Relaxed structures from a DFT study of a vacancy of O at the 180° domain wall on (010) in polar orthorhombic (Pca21) HfO2

They can include metastable forms and reference structures, such as a clean host or a free molecule. Learned potentials proposed many of the starting structures, and made any amorphous part.

The defect with the wall at one place (Hf56O111), relaxed in r2SCAN+rVV10:
167
Lattice="5.0433 5.2312 0 -5.0433 5.2312 0 0.0001 0.0002 35.0619" pbc="T T T"
O -1.27 1.369 0.226
O -3.791 6.48 0.227
O 1.252 6.48 0.227
O -1.27 6.6 0.227
Hf 0.029 2.797 1.153
Hf -2.493 5.052 1.153
Hf 2.551 5.052 1.153
Hf 0.029 8.028 1.153
O -3.141 3.282 2.112
O 1.902 3.282 2.112
O -0.62 4.566 2.112
O -0.62 9.797 2.112
O -0.611 1.948 2.885
O -3.133 5.9 2.885
O 1.911 5.9 2.885
O -0.611 7.18 2.885
Hf 0.047 0.176 3.842
Hf 0.047 5.407 3.842
Hf -2.475 7.672 3.842
Hf 2.568 7.672 3.842
O -1.217 3.854 4.792
O -3.739 3.994 4.792
O 1.305 3.994 4.792
O -1.217 9.085 4.792
O 1.305 1.378 5.219
O -1.217 6.469 5.219
O 3.827 6.469 5.219
O 1.305 6.609 5.219
Hf 0.046 2.791 6.167
Hf -2.476 5.056 6.167
Hf 2.567 5.056 6.167
Hf 0.046 8.022 6.167
O -3.134 3.284 7.125
O 1.909 3.284 7.125
O -0.613 4.563 7.125
O -0.613 9.794 7.125
O -0.622 1.95 7.899
O -3.143 5.896 7.899
O 1.9 5.896 7.899
O -0.621 7.181 7.899
Hf 0.026 0.18 8.856
Hf 0.026 5.411 8.856
Hf -2.495 7.666 8.856
Hf 2.548 7.666 8.856
O 1.249 3.863 9.784
O -1.273 3.983 9.784
O 3.77 3.983 9.784
O 1.249 9.095 9.784
O 1.278 1.367 10.237
O -1.244 6.479 10.237
O 3.799 6.479 10.237
O 1.278 6.598 10.237
Hf -0.021 2.795 11.164
Hf -2.543 5.051 11.163
Hf 2.5 5.051 11.163
Hf -0.022 8.026 11.163
O -1.893 3.282 12.124
O 3.15 3.282 12.123
O 0.628 4.564 12.123
O 0.629 9.794 12.124
O 0.617 1.946 12.894
O -1.905 5.899 12.894
O 3.138 5.899 12.894
O 0.616 7.177 12.894
Hf -0.045 0.173 13.851
Hf -0.045 5.404 13.851
Hf -2.566 7.672 13.852
Hf 2.477 7.672 13.851
O 1.218 3.848 14.808
O -1.304 3.997 14.81
O 3.74 3.997 14.808
O 1.218 9.078 14.809
O -1.304 1.385 15.225
O -3.825 6.461 15.225
O 1.218 6.46 15.225
O -1.303 6.614 15.226
Hf -0.042 2.786 16.18
Hf -2.564 5.058 16.181
Hf 2.48 5.059 16.18
Hf -0.041 8.016 16.183
O -1.877 3.302 17.165
O 3.163 3.299 17.158
O 0.644 4.543 17.161
O 0.641 9.775 17.16
O 0.641 1.928 17.889
O -1.887 5.914 17.892
O 3.163 5.917 17.888
O 0.64 7.16 17.892
Hf -0.047 0.173 18.864
Hf -0.051 5.394 18.868
Hf -2.569 7.679 18.865
Hf 2.477 7.677 18.871
O 1.209 3.833 19.836
O -1.306 4.007 19.842
O 3.736 4.005 19.82
O 1.215 9.074 19.832
O -1.311 1.385 20.239
O 1.209 6.445 20.238
O -3.84 6.468 20.25
O -1.31 6.625 20.235
Hf -0.041 2.766 21.221
Hf 2.477 5.05 21.19
Hf -2.574 5.079 21.212
Hf -0.041 8.012 21.193
O -1.878 3.303 22.17
O 3.169 3.292 22.162
O 0.66 4.487 22.205
O 0.634 9.8 22.173
O -1.858 5.918 22.907
O 3.167 5.902 22.898
O 0.662 7.15 22.887
Hf -0.048 0.173 23.868
Hf -0.024 5.405 23.89
Hf -2.553 7.673 23.87
Hf 2.514 7.672 23.879
O 1.229 3.838 24.838
O -1.293 4.011 24.843
O 3.75 4.008 24.842
O 1.234 9.065 24.834
O -3.817 6.459 25.177
O 1.232 6.456 25.246
O -1.297 1.38 25.264
O -1.294 6.617 25.257
Hf -0.036 2.791 26.196
Hf -2.561 5.064 26.2
Hf 2.491 5.056 26.214
Hf -0.027 8.02 26.201
O -1.869 3.307 27.183
O 3.181 3.303 27.19
O 0.652 4.544 27.185
O 0.65 9.786 27.176
O 0.664 1.923 27.892
O -1.871 5.915 27.914
O 3.173 5.918 27.919
O 0.654 7.164 27.913
Hf -0.032 0.173 28.889
Hf -0.033 5.405 28.889
Hf -2.552 7.675 28.889
Hf 2.489 7.679 28.89
O 1.227 3.846 29.845
O -1.294 4.003 29.849
O 3.75 4.003 29.849
O 1.227 9.08 29.846
O -1.294 1.386 30.264
O -3.819 6.466 30.26
O 1.226 6.467 30.265
O -1.296 6.616 30.265
Hf -0.037 2.793 31.219
Hf -2.559 5.059 31.219
Hf 2.485 5.059 31.218
Hf -0.037 8.023 31.219
O -1.898 3.287 32.178
O 3.145 3.286 32.179
O 0.624 4.564 32.178
O 0.624 9.795 32.178
O 0.634 1.95 32.948
O -1.888 5.9 32.949
O 3.155 5.9 32.948
O 0.633 7.182 32.95
Hf -0.017 0.181 33.907
Hf -0.017 5.412 33.907
Hf -2.539 7.669 33.907
Hf 2.504 7.669 33.907
O -1.24 3.866 34.836
O -3.762 3.984 34.836
O 1.281 3.984 34.836
O -1.24 9.097 34.836

The defect with the wall at one place (Hf56O111), relaxed in r2SCAN+rVV10:
167
Lattice="5.0433 5.2312 0 -5.0433 5.2312 0 0.0001 0.0002 35.0619" pbc="T T T"
O -1.216 1.367 0.227
O -3.738 6.48 0.227
O 1.305 6.48 0.227
O -1.217 6.598 0.227
Hf 0.083 2.795 1.155
Hf -2.439 5.051 1.154
Hf 2.604 5.051 1.154
Hf 0.083 8.027 1.154
O -3.089 3.282 2.114
O 1.954 3.282 2.114
O -0.567 4.564 2.114
O -0.568 9.795 2.115
O -0.556 1.946 2.884
O -3.078 5.9 2.884
O 1.966 5.9 2.884
O -0.556 7.177 2.884
Hf 0.106 0.173 3.842
Hf 0.106 5.405 3.842
Hf -2.416 7.672 3.842
Hf 2.627 7.672 3.842
O -1.157 3.848 4.799
O -3.678 3.998 4.799
O 1.365 3.997 4.8
O -1.157 9.078 4.8
O -1.157 1.23 5.215
O -1.157 6.46 5.215
O -3.679 6.616 5.215
O 1.364 6.615 5.216
Hf 0.103 2.787 6.171
Hf -2.419 5.059 6.172
Hf 2.625 5.059 6.172
Hf 0.102 8.016 6.174
O -3.102 3.3 7.149
O 1.938 3.302 7.156
O -0.583 4.544 7.152
O -0.58 9.776 7.15
O -0.58 1.929 7.879
O -3.103 5.918 7.879
O 1.948 5.915 7.883
O -0.579 7.161 7.882
Hf 0.107 0.173 8.855
Hf 0.112 5.394 8.859
Hf -2.416 7.678 8.863
Hf 2.63 7.68 8.856
O -1.149 3.834 9.826
O -3.675 4.005 9.811
O 1.366 4.007 9.833
O -1.154 9.075 9.822
O -1.143 1.238 10.241
O -1.148 6.445 10.229
O -3.671 6.617 10.23
O 1.37 6.625 10.226
Hf 0.102 2.767 11.211
Hf -2.416 5.05 11.181
Hf 2.634 5.079 11.203
Hf 0.102 8.013 11.184
O -3.108 3.292 12.152
O 1.94 3.303 12.16
O -0.6 4.487 12.196
O -0.573 9.801 12.163
O -3.106 5.902 12.89
O 1.919 5.919 12.898
O -0.601 7.151 12.878
Hf 0.108 0.174 13.859
Hf 0.084 5.406 13.881
Hf -2.453 7.673 13.87
Hf 2.613 7.674 13.861
O -1.168 3.839 14.828
O -3.689 4.008 14.831
O 1.354 4.012 14.833
O -1.174 9.066 14.824
O -1.166 1.229 15.167
O -1.171 6.457 15.237
O 1.354 6.617 15.247
O -3.686 6.611 15.255
Hf 0.097 2.792 16.186
Hf -2.431 5.057 16.204
Hf 2.621 5.065 16.19
Hf 0.088 8.02 16.192
O -3.119 3.303 17.179
O 1.931 3.307 17.173
O -0.591 4.545 17.175
O -0.588 9.787 17.165
O -0.602 1.924 17.882
O -3.111 5.919 17.91
O 1.932 5.916 17.904
O -0.593 7.165 17.903
Hf 0.093 0.174 18.88
Hf 0.094 5.406 18.88
Hf -2.428 7.679 18.881
Hf 2.613 7.676 18.88
O -1.166 3.847 19.835
O -3.689 4.003 19.839
O 1.355 4.003 19.839
O -1.166 9.081 19.835
O -1.164 1.236 20.25
O -1.165 6.467 20.255
O -3.688 6.618 20.254
O 1.357 6.616 20.255
Hf 0.098 2.793 21.21
Hf -2.424 5.059 21.209
Hf 2.62 5.06 21.21
Hf 0.098 8.024 21.21
O -3.084 3.287 22.169
O 1.96 3.288 22.169
O -0.563 4.565 22.168
O -0.563 9.796 22.168
O -0.573 1.95 22.938
O -3.094 5.901 22.938
O 1.949 5.9 22.939
O -0.572 7.183 22.94
Hf 0.078 0.182 23.898
Hf 0.078 5.413 23.898
Hf -2.443 7.669 23.898
Hf 2.6 7.669 23.898
O 1.302 3.866 24.826
O -1.22 3.984 24.826
O 3.823 3.985 24.826
O 1.302 9.098 24.826
O -1.191 1.25 25.279
O -1.191 6.481 25.279
O -3.713 6.6 25.278
O 1.331 6.601 25.279
Hf 0.032 2.797 26.206
Hf -2.489 5.053 26.206
Hf 2.554 5.053 26.206
Hf 0.032 8.028 26.206
O -1.841 3.283 27.164
O -4.362 4.567 27.164
O 0.681 4.567 27.164
O -1.841 8.514 27.164
O 0.673 1.949 27.937
O -1.849 5.9 27.937
O 3.194 5.901 27.937
O 0.672 7.18 27.938
Hf 0.015 0.177 28.895
Hf 0.015 5.408 28.895
Hf -2.507 7.672 28.895
Hf 2.536 7.672 28.895
O 1.278 3.854 29.844
O -1.243 3.994 29.844
O 3.8 3.994 29.844
O 1.278 9.086 29.844
O -1.244 1.379 30.271
O -3.765 6.47 30.271
O 1.278 6.47 30.271
O -1.244 6.61 30.271
Hf 0.015 2.792 31.22
Hf -2.506 5.057 31.22
Hf 2.537 5.057 31.22
Hf 0.015 8.023 31.22
O -1.848 3.284 32.178
O -4.369 4.564 32.178
O 0.674 4.564 32.178
O -1.848 8.516 32.178
O 0.683 1.951 32.951
O -1.838 5.897 32.951
O 3.205 5.897 32.951
O 0.683 7.182 32.951
Hf 0.035 0.181 33.908
Hf 0.035 5.412 33.908
Hf -2.486 7.667 33.908
Hf 2.557 7.667 33.908
O -1.187 3.864 34.836
O -3.709 3.983 34.836
O 1.334 3.983 34.836
O -1.187 9.095 34.836

The defect with the wall at one place (Hf56O111), relaxed in r2SCAN+rVV10:
167
Lattice="5.0433 5.2312 0 -5.0433 5.2312 0 0.0001 0.0002 35.0619" pbc="T T T"
O -1.271 1.368 0.228
O -3.793 6.48 0.228
O 1.25 6.48 0.228
O -1.271 6.599 0.228
Hf 0.027 2.796 1.155
Hf -2.494 5.052 1.155
Hf 2.549 5.052 1.155
Hf 0.027 8.027 1.155
O -3.143 3.281 2.113
O 1.9 3.281 2.113
O -0.621 4.566 2.113
O -0.621 9.797 2.113
O -0.613 1.948 2.887
O -3.134 5.899 2.887
O 1.909 5.899 2.887
O -0.613 7.179 2.887
Hf 0.045 0.176 3.844
Hf 0.045 5.407 3.844
Hf -2.477 7.671 3.844
Hf 2.566 7.671 3.844
O -1.219 3.853 4.793
O -3.74 3.993 4.793
O 1.303 3.993 4.793
O -1.219 9.085 4.793
O 1.303 1.378 5.221
O -1.218 6.469 5.221
O 3.825 6.469 5.22
O 1.303 6.609 5.221
Hf 0.044 2.791 6.169
Hf -2.478 5.055 6.169
Hf 2.566 5.055 6.169
Hf 0.044 8.022 6.169
O -3.136 3.283 7.127
O 1.907 3.283 7.127
O -0.615 4.562 7.127
O -0.614 9.794 7.126
O -0.624 1.949 7.9
O -3.145 5.896 7.9
O 1.898 5.896 7.9
O -0.623 7.181 7.901
Hf 0.024 0.179 8.857
Hf 0.024 5.411 8.858
Hf -2.497 7.666 8.858
Hf 2.545 7.666 8.857
O 1.246 3.863 9.784
O -1.275 3.982 9.786
O 3.768 3.983 9.785
O 1.247 9.094 9.786
O 1.276 1.367 10.238
O -1.246 6.478 10.239
O 3.797 6.48 10.237
O 1.276 6.597 10.238
Hf -0.023 2.795 11.164
Hf -2.546 5.05 11.165
Hf 2.499 5.051 11.164
Hf -0.023 8.024 11.167
O -1.893 3.283 12.129
O 3.146 3.281 12.122
O 0.628 4.562 12.125
O 0.625 9.794 12.124
O 0.616 1.944 12.893
O -1.912 5.898 12.898
O 3.139 5.901 12.893
O 0.615 7.177 12.897
Hf -0.047 0.177 13.85
Hf -0.052 5.397 13.854
Hf -2.57 7.676 13.85
Hf 2.476 7.674 13.857
O 1.212 3.841 14.814
O -1.303 4 14.821
O 3.738 3.998 14.799
O 1.217 9.081 14.81
O -1.308 1.381 15.226
O 1.212 6.45 15.226
O -3.837 6.473 15.238
O -1.306 6.621 15.223
Hf -0.039 2.768 16.203
Hf 2.479 5.049 16.172
Hf -2.571 5.078 16.194
Hf -0.039 8.013 16.175
O 3.168 3.29 17.142
O -1.88 3.302 17.151
O 0.659 4.489 17.185
O 0.633 9.801 17.153
O -1.861 5.917 17.891
O 3.163 5.901 17.882
O 0.659 7.152 17.872
Hf -0.049 0.174 18.85
Hf -0.025 5.406 18.872
Hf -2.552 7.674 18.853
Hf 2.513 7.672 18.862
O 1.228 3.838 19.82
O -1.294 4.012 19.826
O 3.749 4.008 19.823
O 1.234 9.066 19.816
O -1.297 1.38 20.246
O -3.818 6.459 20.158
O 1.231 6.456 20.229
O -1.294 6.618 20.239
Hf -0.036 2.791 21.178
Hf -2.561 5.065 21.182
Hf 2.491 5.057 21.196
Hf -0.027 8.019 21.183
O -1.867 3.309 22.167
O 3.183 3.305 22.173
O 0.655 4.543 22.168
O 0.652 9.785 22.159
O 0.664 1.922 22.872
O -1.87 5.917 22.895
O 3.173 5.92 22.9
O 0.654 7.163 22.893
Hf -0.035 0.172 23.871
Hf -0.035 5.404 23.871
Hf -2.554 7.676 23.871
Hf 2.487 7.68 23.872
O 1.224 3.842 24.833
O -1.296 4.008 24.837
O 3.748 4.008 24.837
O 1.224 9.076 24.834
O -1.296 1.393 25.242
O -3.82 6.46 25.238
O 1.225 6.46 25.244
O -1.297 6.623 25.244
Hf -0.035 2.789 26.206
Hf -2.558 5.063 26.205
Hf 2.486 5.062 26.204
Hf -0.035 8.02 26.206
O -1.873 3.303 27.184
O 3.171 3.303 27.184
O 0.65 4.548 27.184
O 0.65 9.78 27.183
O 0.651 1.931 27.912
O -1.871 5.919 27.913
O 3.172 5.919 27.912
O 0.65 7.163 27.914
Hf -0.034 0.173 28.892
Hf -0.034 5.404 28.892
Hf -2.556 7.677 28.892
Hf 2.487 7.677 28.892
O 1.225 3.848 29.849
O -1.296 4.002 29.849
O 3.747 4.002 29.849
O 1.225 9.079 29.849
O -1.297 1.384 30.265
O -3.819 6.466 30.265
O 1.224 6.466 30.266
O -1.297 6.615 30.266
Hf -0.039 2.792 31.221
Hf -2.56 5.058 31.221
Hf 2.483 5.058 31.221
Hf -0.039 8.023 31.221
O -1.9 3.286 32.18
O 3.143 3.286 32.18
O 0.622 4.563 32.18
O 0.622 9.795 32.18
O 0.632 1.95 32.95
O -1.89 5.899 32.95
O 3.153 5.899 32.95
O 0.632 7.181 32.95
Hf -0.019 0.181 33.909
Hf -0.019 5.412 33.909
Hf -2.54 7.668 33.909
Hf 2.503 7.668 33.909
O -1.242 3.865 34.837
O -3.764 3.983 34.837
O 1.279 3.983 34.837
O -1.242 9.096 34.837

The defect with the wall at one place (Hf56O111), relaxed in r2SCAN+rVV10:
167
Lattice="5.0433 5.2312 0 -5.0433 5.2312 0 0.0001 0.0002 35.0619" pbc="T T T"
O -1.272 1.368 0.228
O -3.793 6.481 0.228
O 1.25 6.481 0.228
O -1.272 6.599 0.228
Hf 0.027 2.796 1.156
Hf -2.495 5.052 1.156
Hf 2.548 5.052 1.156
Hf 0.027 8.027 1.156
O -3.145 3.283 2.116
O 1.898 3.283 2.116
O -0.624 4.565 2.116
O -0.624 9.796 2.116
O -0.614 1.947 2.886
O -3.136 5.901 2.886
O 1.907 5.901 2.886
O -0.614 7.178 2.886
Hf 0.046 0.175 3.844
Hf 0.047 5.406 3.844
Hf -2.475 7.673 3.844
Hf 2.568 7.673 3.844
O -1.217 3.849 4.8
O -3.738 3.998 4.8
O 1.305 3.998 4.8
O -1.217 9.081 4.8
O 1.304 1.385 5.218
O -1.218 6.463 5.218
O 3.826 6.463 5.218
O 1.304 6.616 5.218
Hf 0.042 2.788 6.174
Hf -2.48 5.06 6.174
Hf 2.564 5.06 6.174
Hf 0.042 8.019 6.174
O -3.162 3.3 7.151
O 1.882 3.3 7.151
O -0.64 4.547 7.151
O -0.64 9.779 7.151
O -0.64 1.932 7.884
O -3.163 5.915 7.885
O 1.881 5.915 7.884
O -0.641 7.163 7.884
Hf 0.041 0.172 8.861
Hf 0.04 5.404 8.861
Hf -2.481 7.675 8.862
Hf 2.562 7.675 8.861
O -1.221 3.848 9.818
O -3.741 4 9.818
O 1.301 4 9.817
O -1.22 9.078 9.818
O 1.303 1.382 10.237
O -1.219 6.464 10.235
O 3.824 6.465 10.234
O 1.303 6.614 10.235
Hf 0.042 2.79 11.189
Hf -2.479 5.056 11.192
Hf 2.565 5.058 11.19
Hf 0.044 8.02 11.191
O 1.903 3.285 12.149
O -0.62 4.561 12.149
O -0.616 9.795 12.147
O -3.139 3.285 12.151
O -0.629 1.948 12.918
O -3.15 5.898 12.927
O 1.893 5.898 12.919
O -0.631 7.179 12.918
Hf 0.021 0.18 13.875
Hf 0.02 5.406 13.879
Hf -2.502 7.67 13.878
Hf 2.546 7.669 13.882
O 1.241 3.862 14.807
O -1.274 3.982 14.816
O 3.767 3.982 14.795
O 1.245 9.095 14.807
O 1.267 1.376 15.274
O -1.248 6.482 15.257
O 3.794 6.473 15.257
O 1.272 6.591 15.257
Hf -0.025 2.778 16.203
Hf 2.497 5.041 16.174
Hf -2.553 5.067 16.195
Hf -0.021 8.022 16.179
O -1.904 3.28 17.128
O 3.146 3.268 17.122
O 0.614 9.821 17.134
O 0.637 4.511 17.163
O -1.889 5.897 17.916
O 3.131 5.878 17.91
O 0.628 7.17 17.899
Hf -0.05 0.177 18.852
Hf -0.024 5.409 18.876
Hf -2.546 7.671 18.86
Hf 2.515 7.667 18.864
O 1.232 3.844 19.813
O -1.29 4.004 19.822
O 3.754 3.999 19.819
O 1.238 9.073 19.811
O -3.815 6.465 20.16
O 1.236 6.461 20.235
O -1.289 6.611 20.247
O -1.292 1.374 20.253
Hf -0.032 2.791 21.176
Hf -2.558 5.063 21.18
Hf 2.495 5.055 21.195
Hf -0.021 8.02 21.183
O -1.867 3.307 22.165
O 3.184 3.303 22.17
O 0.655 4.544 22.165
O -4.391 4.554 22.157
O 0.663 1.923 22.873
O -1.872 5.914 22.896
O 3.171 5.917 22.902
O 0.653 7.165 22.895
Hf -0.033 0.172 23.871
Hf -0.034 5.404 23.87
Hf -2.553 7.675 23.87
Hf 2.489 7.679 23.872
O 1.226 3.842 24.832
O -1.295 4.007 24.836
O 3.749 4.006 24.836
O 1.226 9.076 24.832
O -1.294 1.392 25.242
O -3.819 6.46 25.238
O 1.226 6.46 25.243
O -1.296 6.622 25.243
Hf -0.034 2.789 26.205
Hf -2.556 5.063 26.204
Hf 2.488 5.062 26.203
Hf -0.034 8.02 26.204
O -1.872 3.303 27.183
O 3.172 3.302 27.183
O 0.651 4.548 27.183
O 0.65 9.779 27.183
O 0.652 1.931 27.912
O -1.871 5.918 27.912
O 3.173 5.919 27.911
O 0.65 7.163 27.913
Hf -0.034 0.173 28.891
Hf -0.034 5.404 28.891
Hf -2.555 7.677 28.891
Hf 2.488 7.677 28.891
O 1.226 3.847 29.848
O -1.296 4.002 29.848
O 3.748 4.002 29.848
O 1.226 9.079 29.848
O -1.297 1.384 30.264
O -3.819 6.466 30.265
O 1.225 6.465 30.265
O -1.297 6.615 30.265
Hf -0.038 2.791 31.221
Hf -2.56 5.058 31.221
Hf 2.483 5.058 31.221
Hf -0.038 8.023 31.221
O -1.899 3.286 32.18
O 3.144 3.286 32.18
O 0.623 4.563 32.18
O 0.622 9.795 32.18
O 3.154 5.9 32.95
O 0.632 1.95 32.95
O -1.89 5.899 32.95
O 0.632 7.181 32.95
Hf -0.019 0.181 33.909
Hf -0.019 5.412 33.909
Hf -2.54 7.668 33.909
Hf 2.503 7.668 33.909
O -1.242 3.865 34.838
O -3.764 3.984 34.838
O 1.279 3.984 34.838
O -1.242 9.096 34.838

The defect with the wall at one place (Hf56O111), relaxed in r2SCAN+rVV10:
167
Lattice="5.0433 5.2312 0 -5.0433 5.2312 0 0.0001 0.0002 35.0619" pbc="T T T"
O -1.219 1.368 0.225
O -3.74 6.48 0.224
O 1.303 6.48 0.225
O -1.219 6.599 0.225
Hf 0.081 2.796 1.152
Hf -2.441 5.052 1.151
Hf 2.602 5.052 1.151
Hf 0.081 8.027 1.152
O -3.091 3.283 2.112
O 1.953 3.283 2.112
O -0.569 4.565 2.112
O -0.569 9.796 2.112
O -0.558 1.947 2.882
O -3.079 5.901 2.882
O 1.964 5.901 2.882
O -0.558 7.178 2.882
Hf 0.104 0.174 3.84
Hf 0.104 5.406 3.84
Hf -2.418 7.673 3.839
Hf 2.626 7.672 3.839
O -1.158 3.848 4.796
O -3.68 3.998 4.796
O 1.363 3.998 4.796
O -1.158 9.08 4.796
O -1.159 1.23 5.213
O -1.159 6.462 5.213
O -3.68 6.616 5.213
O 1.363 6.616 5.213
Hf 0.101 2.787 6.169
Hf -2.42 5.059 6.169
Hf 2.623 5.059 6.169
Hf 0.101 8.018 6.169
O -3.104 3.3 7.148
O 1.939 3.301 7.148
O -0.582 4.545 7.148
O -0.582 9.776 7.148
O -0.58 1.93 7.878
O -3.101 5.916 7.878
O 1.942 5.916 7.878
O -0.579 7.161 7.878
Hf 0.106 0.17 8.855
Hf 0.106 5.401 8.855
Hf -2.415 7.675 8.855
Hf 2.627 7.675 8.855
O -1.153 3.841 9.818
O -3.676 4.004 9.818
O 1.368 4.003 9.819
O -1.154 9.072 9.819
O -1.153 1.226 10.226
O -1.153 6.457 10.226
O -3.675 6.62 10.226
O 1.368 6.619 10.227
Hf 0.107 2.786 11.188
Hf -2.415 5.06 11.188
Hf 2.629 5.059 11.189
Hf 0.106 8.015 11.19
O -3.098 3.299 12.164
O 1.942 3.301 12.171
O -0.578 4.545 12.166
O -0.576 9.776 12.166
O -0.579 1.928 12.895
O -3.101 5.917 12.895
O 1.949 5.915 12.899
O -0.578 7.161 12.899
Hf 0.107 0.174 13.872
Hf 0.111 5.395 13.876
Hf -2.416 7.676 13.878
Hf 2.63 7.678 13.873
O -1.149 3.841 14.832
O -3.675 4 14.821
O 1.367 4.002 14.843
O -1.154 9.079 14.833
O -3.67 6.61 15.248
O 1.372 6.617 15.246
O -1.143 1.244 15.258
O -1.147 6.454 15.25
Hf 0.107 2.772 16.22
Hf -2.413 5.046 16.194
Hf 2.64 5.074 16.215
Hf 0.107 8.016 16.195
O -3.073 3.273 17.143
O 1.969 3.288 17.152
O -0.567 4.507 17.184
O -0.542 9.814 17.154
O -3.086 5.879 17.926
O 1.942 5.901 17.936
O -0.581 7.171 17.914
Hf 0.086 0.191 18.871
Hf 0.067 5.417 18.894
Hf -2.473 7.665 18.882
Hf 2.587 7.67 18.882
O 1.298 3.875 19.817
O -1.225 3.984 19.81
O 3.818 3.984 19.804
O 1.3 9.098 19.812
O -1.195 1.262 20.197
O -1.202 6.483 20.261
O -3.72 6.596 20.273
O 1.322 6.597 20.273
Hf 0.028 2.801 21.181
Hf -2.497 5.05 21.191
Hf 2.553 5.054 21.175
Hf 0.022 8.03 21.186
O -1.839 3.282 22.145
O -4.366 4.565 22.147
O 0.683 4.564 22.147
O -1.845 8.519 22.146
O 0.67 1.95 22.914
O -1.854 5.901 22.918
O 3.201 5.912 22.898
O 0.665 7.182 22.918
Hf 0.009 0.18 23.872
Hf 0.007 5.408 23.872
Hf -2.515 7.676 23.873
Hf 2.528 7.675 23.872
O 1.27 3.851 24.83
O -1.252 4 24.829
O 3.792 4.003 24.827
O 1.271 9.083 24.829
O -1.252 1.387 25.243
O -3.773 6.465 25.247
O 1.272 6.463 25.245
O -1.251 6.619 25.248
Hf 0.011 2.79 26.202
Hf -2.51 5.062 26.201
Hf 2.533 5.061 26.202
Hf 0.012 8.021 26.201
O -1.828 3.302 27.179
O -4.35 4.55 27.179
O 0.693 4.549 27.18
O -1.827 8.533 27.179
O 0.694 1.934 27.912
O -1.828 5.917 27.913
O 3.217 5.917 27.912
O 0.694 7.165 27.911
Hf 0.013 0.174 28.889
Hf 0.013 5.406 28.889
Hf -2.509 7.677 28.889
Hf 2.534 7.677 28.889
O 1.274 3.849 29.845
O -1.248 4.002 29.845
O 3.796 4.002 29.845
O 1.274 9.08 29.845
O -1.249 1.384 30.263
O -3.77 6.466 30.263
O 1.273 6.466 30.262
O -1.249 6.615 30.263
Hf 0.011 2.792 31.218
Hf -2.511 5.059 31.218
Hf 2.532 5.059 31.218
Hf 0.011 8.023 31.218
O -1.85 3.286 32.177
O -4.371 4.564 32.177
O 0.672 4.564 32.177
O -1.85 8.518 32.176
O 0.683 1.95 32.947
O -1.839 5.899 32.947
O 3.204 5.899 32.947
O 0.683 7.181 32.947
Hf 0.033 0.181 33.906
Hf 0.033 5.412 33.906
Hf -2.489 7.668 33.906
Hf 2.555 7.668 33.906
O -1.189 3.865 34.834
O -3.711 3.984 34.834
O 1.332 3.984 34.834
O -1.189 9.096 34.834
